Relaxed surfaces of Nb4GaGeC2 (P-6m2)

Miller indices refer to the conventional cell with roughly a = 3.2 Å, c = 13.2 Å. A slab's termination, or an adsorbate's site, needn't be the most stable one. Unless it was free, the lattice is the bulk crystal's, which may come from another functional.

A (0001) slab (2 C, 1 Ga, 1 Ge and 4 Nb atoms), relaxed in r2SCAN with the first 3 atoms held:
8
Lattice="3.2021 0 0 -1.601 2.7731 0 0 0 25.7701" pbc="T T F"
C 1.601 0.924 10.58
Nb 0 1.849 11.757
Ga 0 0 13.879
Ge 0 1.849 7.141
Nb 0 0 9.38
Nb 0 1.849 16.025
C 1.601 0.924 17.241
Nb 0 0 18.349

A (0001) slab with O added as an adsorbate (6 C, 3 Ga, 3 Ge, 12 Nb and 1 O atoms), relaxed in r2SCAN with the first 15 atoms held:
25
Lattice="0 5.5462 0 -4.8031 2.7731 0 0 0 25.7701" pbc="T T F"
Ge -3.202 1.849 5.891
Ge 0 1.849 5.891
Ge -1.601 4.622 5.891
Nb 0 0 8.13
Nb -1.601 2.773 8.13
Nb -3.202 5.546 8.13
C -1.601 0.924 9.33
C -3.202 3.697 9.33
C 0 3.697 9.33
Nb -3.202 1.849 10.507
Nb 0 1.849 10.507
Nb -1.601 4.622 10.507
Ga 0 0 12.629
Ga -1.601 2.773 12.629
Ga -3.202 5.546 12.629
Nb -1.602 4.622 14.732
Nb -3.203 1.849 14.799
Nb -0.001 1.849 14.799
C -3.193 3.704 15.958
C -0.011 3.704 15.958
C -1.602 6.459 15.958
Nb -1.602 2.862 17.127
Nb -3.127 5.503 17.127
Nb -0.077 5.503 17.127
O -1.602 4.622 18.231

A (0001) slab with O added as an adsorbate (6 C, 3 Ga, 3 Ge, 12 Nb and 1 O atoms), relaxed in r2SCAN with the first 15 atoms held:
25
Lattice="0 5.5462 0 -4.8031 2.7731 0 0 0 25.7701" pbc="T T F"
Ge -3.202 1.849 5.891
Ge 0 1.849 5.891
Ge -1.601 4.622 5.891
Nb 0 0 8.13
Nb -1.601 2.773 8.13
Nb -3.202 5.546 8.13
C -1.601 0.924 9.33
C -3.202 3.697 9.33
C 0 3.697 9.33
Nb -3.202 1.849 10.507
Nb 0 1.849 10.507
Nb -1.601 4.622 10.507
Ga 0 0 12.629
Ga -1.601 2.773 12.629
Ga -3.202 5.546 12.629
Nb -3.232 1.866 14.765
Nb -4.773 4.639 14.765
Nb -1.601 4.587 14.765
C -1.601 0.924 15.802
C -3.202 3.697 16.043
C 0 3.697 16.043
Nb -0.116 0.067 17.138
Nb -1.601 2.639 17.138
Nb -3.086 5.613 17.138
O -1.601 0.924 18.34
